Relaxed structures: F-43m AlSb(110) on F-43m ZnTe(110)

1 cell of AlSb(110) on 1 of ZnTe(110), with [1-10] along [1-10]; the film is strained by −1.3% and −1.3% in the plane and +1.0% along its normal. The learned potential PET-MAD placed the film on the substrate, for up to three pairs of terminations. DFT then relaxed up to 6 Å on each side of the interface, with the rest of the substrate held and the rest of the film rigid, and the same atoms of each slab alone.

The interface (11 Al, 11 Sb, 9 Te and 9 Zn atoms), relaxed in r2SCAN+rVV10:
40
Lattice="4.303 0 0 0 6.0853 0 0 0 56" pbc="T T F"
Te 2.148 4.4 7.103
Zn 4.298 5.62 7.831
Zn 2.15 3.059 9.364
Te 4.3 1.528 9.469
Te 2.152 4.547 11.572
Zn 0.001 6.075 11.616
Te 0 1.521 13.738
Zn 2.151 3.043 13.738
Zn 0 0 15.89
Te 2.151 4.564 15.89
Te 0 1.521 18.041
Zn 2.151 3.043 18.041
Zn 0.002 0 20.178
Te 2.153 4.567 20.192
Te 0.002 1.516 22.327
Zn 2.154 3.03 22.328
Zn 0.002 0.073 24.543
Te 2.153 4.597 24.46
Sb 4.303 1.602 26.638
Al 2.151 3.119 26.69
Al 4.301 0.145 28.843
Sb 2.15 4.684 28.841
Sb 4.298 1.633 31.047
Al 2.147 3.175 31.03
Al 4.297 0.129 33.233
Sb 2.143 4.671 33.232
Sb 4.295 1.628 35.433
Al 2.146 3.172 35.433
Al 4.297 0.129 37.634
Sb 2.143 4.671 37.634
Sb 4.295 1.628 39.834
Al 2.146 3.172 39.835
Al 4.297 0.129 42.035
Sb 2.143 4.671 42.035
Al 2.147 3.148 44.207
Sb 4.298 1.599 44.26
Sb 2.147 4.684 46.381
Al 4.3 0.159 46.536
Al 2.142 2.677 48.076
Sb 4.294 1.417 48.897

The strained slab of F-43m AlSb(110) alone (11 Al and 11 Sb atoms), relaxed in r2SCAN+rVV10:
22
Lattice="4.303 0 0 0 6.0853 0 0 0 35.84" pbc="T T F"
Sb 4.297 1.409 6.643
Al 2.145 2.683 7.46
Al 4.298 0.16 9.017
Sb 2.146 4.688 9.159
Sb 4.297 1.602 11.29
Al 2.146 3.155 11.344
Al 4.297 0.129 13.517
Sb 2.143 4.671 13.516
Sb 4.295 1.628 15.717
Al 2.146 3.172 15.717
Al 4.297 0.129 17.918
Sb 2.143 4.671 17.918
Sb 4.295 1.628 20.118
Al 2.146 3.172 20.119
Al 4.297 0.129 22.319
Sb 2.143 4.671 22.319
Sb 4.298 1.599 24.544
Al 2.147 3.148 24.491
Sb 2.147 4.684 26.665
Al 4.3 0.159 26.82
Al 2.142 2.677 28.36
Sb 4.294 1.417 29.181
